Relaxed structures from a DFT study of an O vacancy holding one H in amorphous InGaZnO4 of low density (4.75 g/cm³)

They can include metastable forms and reference structures, such as a clean host or a free molecule. Learned potentials proposed many of the starting structures, and made any amorphous part.

A periodic cell (Ga24HIn24O95Zn24, charge +1), relaxed in HSE06:
168
Lattice="13.8357 0 0 0 13.8357 0 0 0 13.8357" pbc="T T T"
In 0.083 5.558 0.006
O 8.665 8.558 0.141
O 13.375 10.211 0.136
O 5.424 11.585 0.205
O 6.96 5.225 0.309
O 12 7.833 0.349
In 3.081 7.62 0.537
Zn 1.377 10.761 0.533
O 3.048 9.704 0.561
O 10.346 11.175 0.677
Zn 8.673 4.587 0.927
O 1.175 7.092 0.891
Ga 8.76 10.242 1.029
O 9.856 6.086 1.23
In 11.669 9.685 1.235
O 8.819 2.802 1.581
Zn 5.824 5.532 1.743
Zn 8.105 13.397 1.688
O 13.256 5.33 1.947
O 4.228 6.74 1.925
Zn 8.582 7.506 1.914
O 7.675 11.399 1.936
Ga 5.858 11.811 1.971
Zn 11.526 6.062 2.152
O 6.16 13.598 2.218
O 9.667 9.191 2.449
O 1.283 10.857 2.532
Zn 0.751 6.576 2.724
O 7.134 6.657 2.74
O 4.745 4.389 3.053
O 12.132 10.32 3.147
O 4.631 11.179 3.131
O 8.84 0.432 3.259
Ga 8.49 2.282 3.25
Ga 0.023 9.973 3.539
Ga 2.846 11.013 3.494
O 6.694 2.347 3.606
Ga 3.881 5.933 3.561
Ga 6.002 0.656 3.773
O 0.215 8.153 3.787
O 11.224 6.709 3.927
O 2.165 6.249 4.137
In 10.348 10.085 4.254
O 4.436 1.383 4.351
Ga 5.096 3.19 4.415
O 3.112 9.403 4.372
Ga 6.649 7.006 4.452
O 6.532 8.804 4.67
O 2.402 12.334 4.745
O 9.208 3.142 4.762
Zn 4.934 9.851 4.754
Ga 8.641 13.304 4.808
Zn 9.709 6.959 4.947
O 8.883 11.492 4.864
O 4.969 6.439 4.987
Zn 12.686 7.215 4.953
O 6.854 13.618 5.227
Zn 3.279 0.159 5.261
O 8.079 6.09 5.301
In 1.76 8.293 5.435
O 0.396 10.219 5.378
O 1.729 1.363 5.56
O 12.511 2.241 5.604
O 3.601 3.824 5.627
O 9.326 8.788 5.595
O 13.414 13.146 5.614
Ga 8.055 4.284 5.674
O 10.017 0.196 5.799
Zn 10.512 2.102 5.789
O 6.28 3.889 5.793
Zn 1.862 5.384 5.847
In 7.629 10.075 5.831
Ga 1.003 11.922 5.833
Ga 0.009 1.066 6.02
O 11.371 10.775 6
O 5.818 11.018 6.108
O 0.36 6.784 6.188
In 11.465 12.727 6.3
Ga 2.467 2.706 6.55
Zn 13.005 3.844 6.523
O 11.695 8.04 6.573
Ga 5.92 12.755 6.638
Zn 12.78 9.731 6.742
In 4.94 5.194 6.794
O 4.332 13.581 6.904
O 1.057 3.936 6.95
O 11.706 5.118 7.01
O 2.561 8.84 7.278
O 8.64 4.261 7.455
O 2.982 5.817 7.462
O 1.175 11.773 7.627
In 9.968 8.707 7.679
O 10.614 2.484 7.765
In 12.848 6.827 7.842
O 13.812 1.144 7.923
O 5.528 6.956 7.852
O 7.942 9.661 7.911
O 3.027 1.983 8.116
Ga 10.433 4.283 8.06
O 7.056 12.808 8.102
Zn 11.961 1.385 8.244
O 11.761 13.281 8.288
O 13.564 9.082 8.391
O 5.298 3.894 8.509
In 3.618 7.594 8.488
Zn 1.51 9.987 8.458
O 8.835 7.206 8.559
In 7.283 3.571 8.816
In 3.63 13.796 8.826
In 1.663 5.028 8.913
In 6.924 8.016 8.898
In 0.25 13.149 8.873
O 10.856 10.129 8.981
Zn 7.858 11.188 9.052
O 13.567 5.444 9.252
O 3.897 11.721 9.295
Ga 3.977 2.942 9.359
O 11.675 7.48 9.506
Ga 7.74 13.754 9.508
O 7.458 1.713 9.682
O 10.539 4.787 9.794
Ga 12.306 9.219 9.767
In 11.082 12.048 9.821
O 4.908 8.591 9.938
O 9.071 12.547 9.884
O 2.321 6.821 10.009
O 1.945 13.492 10.011
Ga 4.88 10.457 10.114
O 13.213 11.747 10.087
O 4.599 1.417 10.198
O 2.818 4.012 10.257
O 2.03 9.731 10.345
O 7.59 4.777 10.415
In 9.018 6.249 10.361
O 6.662 10.678 10.484
In 12.136 5.848 10.713
O 7.31 7.675 10.987
In 2.392 11.716 11.008
Ga 6.165 1.455 11.136
O 6.707 13.548 11.116
Ga 1.709 8.12 11.292
Zn 3.204 5.523 11.535
O 12.376 9.529 11.532
Ga 5.26 7.588 11.632
O 5.123 5.762 11.728
O 4.284 11.078 11.809
O 10.319 6.39 11.927
O 11.364 12.531 11.862
In 13.127 11.397 12.184
In 6.458 11.902 12.243
In 6.774 4.516 12.283
O 3.312 7.625 12.304
Zn 7.631 9.039 12.372
H 1.641 3.951 12.458
O 12.509 4.83 12.497
O 6.542 2.455 12.554
Zn 10.643 4.48 12.668
O 1.257 11.843 12.714
O 1.786 4.832 12.816
O 9.017 3.721 12.884
Zn 13.42 8.447 12.858
O 5.698 8.845 12.931
O 8.187 10.957 12.878
In 9.713 12.419 12.976
Ga 4.469 10.143 13.402
Zn 10.231 7.38 13.539
Zn 8.347 2.026 13.615
O 8.6 0.1 13.746

A periodic cell (Ga24HIn24O95Zn24, charge +1), relaxed in r2SCAN:
168
Lattice="13.8357 0 0 0 13.8357 0 0 0 13.8357" pbc="T T T"
In 0.244 5.364 0.024
O 8.588 8.566 0.123
O 13.275 10.116 0.232
O 5.315 11.444 0.217
O 6.992 5.265 0.27
O 10.366 11.162 0.349
In 2.878 7.293 0.371
O 11.797 7.802 0.629
O 2.998 9.513 0.646
Zn 1.388 10.589 0.576
Ga 8.721 10.325 0.829
Zn 8.719 4.609 0.895
O 0.883 7.35 0.888
O 9.759 6.141 1.368
In 11.498 9.718 1.35
O 8.823 2.809 1.529
Zn 8.134 13.468 1.626
Zn 5.803 5.58 1.667
O 4.143 6.69 1.838
O 7.72 11.479 1.827
Zn 8.493 7.602 1.942
Ga 5.889 11.797 1.931
O 13.271 5.336 1.951
Zn 11.566 6.237 2.082
O 6.174 13.598 2.172
O 9.601 9.324 2.41
O 1.3 10.842 2.517
Zn 0.657 6.653 2.739
O 7.012 6.771 2.716
O 4.787 4.397 3.025
O 4.728 11.129 3.139
O 8.89 0.429 3.24
Ga 8.542 2.291 3.219
O 12.131 10.433 3.171
Ga 2.919 10.973 3.407
Ga 3.859 5.921 3.505
O 6.741 2.34 3.569
Ga 0.018 10.051 3.566
Ga 6.04 0.646 3.742
O 0.214 8.231 3.841
O 11.259 6.88 3.903
O 2.132 6.253 4.077
O 4.473 1.391 4.308
In 10.326 10.114 4.262
Ga 5.143 3.183 4.369
O 3.168 9.433 4.413
Ga 6.594 6.989 4.468
O 2.48 12.436 4.494
O 9.253 3.118 4.765
Zn 9.661 6.923 4.813
O 6.539 8.774 4.798
Zn 4.984 9.893 4.816
Ga 8.675 13.316 4.803
O 8.845 11.495 4.883
O 4.91 6.416 4.979
Zn 12.687 7.314 5.019
Zn 3.369 0.154 5.241
O 8.07 6.045 5.233
O 6.893 13.643 5.222
In 1.781 8.307 5.426
O 0.512 10.36 5.375
O 1.727 1.31 5.511
O 12.507 2.254 5.597
O 3.61 3.774 5.595
O 9.405 8.738 5.601
Ga 8.095 4.25 5.689
Ga 1.143 12.09 5.671
O 13.397 13.137 5.719
O 6.313 3.848 5.782
Zn 1.846 5.365 5.788
O 9.993 0.219 5.89
Zn 10.525 2.119 5.869
In 7.687 10.037 5.922
O 11.386 10.846 5.903
Ga 0.003 1.085 6.038
O 0.397 6.761 6.193
O 5.878 11.023 6.202
In 11.42 12.739 6.434
Ga 2.466 2.656 6.5
Zn 12.991 3.848 6.519
O 11.992 8.242 6.671
Zn 12.879 9.997 6.732
Ga 6.035 12.781 6.671
In 4.941 5.104 6.777
O 1.058 3.903 6.914
O 4.454 13.625 6.886
O 11.686 5.129 7.007
O 2.567 8.882 7.292
O 1.826 12.37 7.346
O 2.989 5.785 7.392
O 8.697 4.172 7.468
In 10.088 8.618 7.68
O 5.581 6.875 7.803
O 13.806 1.061 7.933
O 10.705 2.473 7.859
In 12.857 6.737 7.872
O 8.03 9.594 7.986
O 2.939 1.873 8.083
O 7.226 12.775 8.131
Ga 10.477 4.284 8.164
O 8.952 7.02 8.348
Zn 1.957 10.396 8.319
O 13.726 10.765 8.324
Zn 12.02 1.358 8.39
In 3.662 7.542 8.391
O 5.281 3.785 8.517
O 11.814 13.176 8.516
In 0.176 12.885 8.578
In 3.295 13.578 8.599
O 11.043 10.152 8.694
In 7.045 7.845 8.84
In 7.298 3.56 8.853
In 1.695 4.961 8.876
H 0.074 8.39 8.882
Zn 7.812 11.109 9.104
O 3.635 11.456 9.166
Ga 3.965 2.762 9.327
O 13.611 5.425 9.293
O 11.674 7.641 9.493
Ga 12.686 9.347 9.457
Ga 7.742 13.695 9.631
O 7.453 1.67 9.71
O 10.72 4.844 9.877
O 4.898 8.523 9.896
In 11.042 11.811 9.94
O 2.453 6.71 9.957
O 1.658 13.233 10.001
Ga 4.76 10.379 10.089
O 4.53 1.253 10.198
O 2.813 3.877 10.224
O 9.042 12.437 10.198
O 7.652 4.929 10.33
In 9.255 6.339 10.308
O 1.816 9.711 10.287
O 6.498 10.759 10.441
O 7.717 7.787 10.821
In 12.417 6.179 10.886
O 12.484 10.483 10.886
Ga 1.71 8.032 11.024
Ga 6.091 1.45 11.126
In 2.216 11.588 11.128
O 6.712 13.553 11.232
Zn 3.182 5.161 11.62
Ga 4.912 7.606 11.598
O 5.039 5.8 11.713
O 0.09 7.523 11.779
O 4.14 10.991 11.803
O 11.423 12.767 11.85
O 10.491 6.472 11.975
In 6.839 4.633 12.202
O 3.169 8 12.232
Zn 7.599 8.977 12.297
In 6.284 11.852 12.253
O 6.555 2.552 12.457
Zn 10.748 4.455 12.457
O 12.626 4.792 12.495
In 12.92 11.533 12.593
In 9.552 12.506 12.697
O 9.077 3.807 12.829
O 5.676 8.797 12.793
O 8.088 10.95 12.811
O 1.124 11.803 12.862
O 2.206 5.4 13.236
Ga 4.355 9.966 13.404
Zn 8.346 2.106 13.527
Zn 13.44 8.23 13.494
Zn 10.096 7.311 13.602
O 8.607 0.184 13.685

A periodic cell (Ga24HIn24O95Zn24, charge +1), relaxed in HSE06:
168
Lattice="13.8357 0 0 0 13.8357 0 0 0 13.8357" pbc="T T T"
In 0.243 5.309 0.041
O 8.597 8.57 0.111
O 13.263 10.138 0.215
O 5.322 11.442 0.186
O 7.011 5.261 0.275
In 2.868 7.278 0.368
O 10.354 11.167 0.378
O 2.974 9.51 0.586
Zn 1.382 10.626 0.565
O 11.804 7.82 0.653
Ga 8.716 10.317 0.835
Zn 8.758 4.601 0.87
O 0.886 7.306 0.886
In 11.496 9.73 1.346
O 9.768 6.147 1.368
O 8.849 2.815 1.548
Zn 8.132 13.457 1.642
Zn 5.808 5.578 1.667
O 4.126 6.676 1.831
O 7.697 11.466 1.812
Zn 8.478 7.587 1.908
Ga 5.872 11.799 1.908
O 13.276 5.312 1.952
Zn 11.565 6.218 2.106
O 6.169 13.59 2.174
O 9.602 9.333 2.408
O 1.293 10.83 2.511
Zn 0.668 6.63 2.745
O 7 6.786 2.72
O 4.78 4.392 3.027
O 4.703 11.113 3.098
Ga 8.548 2.299 3.229
O 12.129 10.409 3.171
O 8.884 0.434 3.252
Ga 2.903 10.981 3.409
Ga 3.86 5.914 3.506
O 6.747 2.346 3.569
Ga 0.016 10.037 3.561
Ga 6.048 0.658 3.732
O 0.219 8.222 3.849
O 11.273 6.809 3.942
O 2.139 6.245 4.09
In 10.315 10.137 4.249
O 4.48 1.395 4.287
Ga 5.142 3.185 4.371
O 3.15 9.452 4.426
Ga 6.595 6.979 4.473
O 2.454 12.449 4.473
O 9.246 3.115 4.786
Zn 9.668 6.921 4.834
O 6.526 8.76 4.82
Zn 4.984 9.897 4.789
Ga 8.674 13.324 4.813
O 8.837 11.501 4.874
O 4.917 6.397 4.978
Zn 12.693 7.312 5.035
Zn 3.349 0.176 5.207
O 8.072 6.034 5.232
O 6.893 13.657 5.218
In 1.776 8.313 5.428
O 0.497 10.368 5.363
O 1.72 1.329 5.534
O 12.515 2.269 5.596
O 3.617 3.762 5.617
O 9.406 8.754 5.58
Ga 8.095 4.246 5.715
Ga 1.127 12.096 5.656
O 13.386 13.148 5.699
O 6.312 3.854 5.782
Zn 1.855 5.37 5.811
O 10.005 0.208 5.891
Zn 10.537 2.116 5.872
In 7.676 10.042 5.898
O 11.37 10.854 5.9
Ga 13.831 1.09 6.038
O 0.405 6.774 6.215
O 5.887 11.045 6.161
In 11.431 12.74 6.427
Ga 2.464 2.664 6.53
Zn 12.999 3.844 6.551
O 11.985 8.236 6.688
Zn 12.867 9.999 6.726
Ga 6.021 12.794 6.654
In 4.947 5.094 6.785
O 1.068 3.912 6.947
O 4.428 13.612 6.86
O 11.695 5.117 7.071
O 2.568 8.88 7.283
O 1.804 12.373 7.328
O 3.012 5.779 7.404
O 8.694 4.163 7.498
In 10.076 8.644 7.647
O 5.594 6.873 7.812
O 13.781 1.037 7.927
O 10.728 2.467 7.867
In 12.854 6.74 7.889
O 8.011 9.6 7.954
O 2.96 1.863 8.098
O 7.184 12.799 8.129
Ga 10.477 4.261 8.203
O 8.98 7.043 8.342
Zn 1.939 10.378 8.332
O 13.711 10.774 8.315
Zn 12 1.319 8.437
In 3.677 7.551 8.368
O 5.297 3.78 8.526
O 11.807 13.149 8.514
In 0.169 12.873 8.568
In 3.266 13.558 8.556
O 11.02 10.134 8.706
In 7.067 7.843 8.819
In 7.303 3.576 8.896
In 1.713 4.999 8.901
H 0.064 8.416 8.876
Zn 7.783 11.121 9.073
O 3.626 11.458 9.158
Ga 3.976 2.761 9.342
O 13.631 5.453 9.312
O 11.689 7.622 9.517
Ga 12.657 9.345 9.459
Ga 7.731 13.705 9.624
O 7.46 1.68 9.726
O 10.697 4.801 9.93
O 2.438 6.771 9.903
O 4.881 8.524 9.896
In 11.012 11.806 9.935
O 1.653 13.225 9.976
Ga 4.742 10.377 10.088
O 9.031 12.438 10.136
O 4.542 1.287 10.247
O 2.829 3.896 10.223
In 9.284 6.374 10.297
O 1.808 9.741 10.308
O 7.676 4.953 10.355
O 6.475 10.777 10.422
O 7.759 7.827 10.778
In 12.471 6.219 10.916
O 12.461 10.501 10.87
Ga 1.713 8.051 11.012
In 2.22 11.613 11.127
Ga 6.106 1.455 11.153
O 6.728 13.559 11.243
Ga 4.885 7.587 11.583
Zn 3.219 5.073 11.701
O 5.05 5.785 11.731
O 0.101 7.567 11.787
O 4.128 10.996 11.793
O 11.402 12.747 11.852
O 10.513 6.484 11.959
In 6.865 4.626 12.218
O 3.154 7.943 12.23
In 6.298 11.848 12.232
Zn 10.748 4.424 12.269
Zn 7.593 8.967 12.293
O 6.57 2.561 12.474
O 12.654 4.796 12.471
In 12.925 11.535 12.566
In 9.566 12.505 12.744
O 9.106 3.792 12.824
O 5.66 8.791 12.762
O 8.098 10.965 12.8
O 1.11 11.836 12.842
O 2.202 5.35 13.277
Ga 4.355 9.969 13.385
Zn 8.379 2.106 13.544
Zn 13.454 8.23 13.527
Zn 10.127 7.296 13.605
O 8.638 0.183 13.71
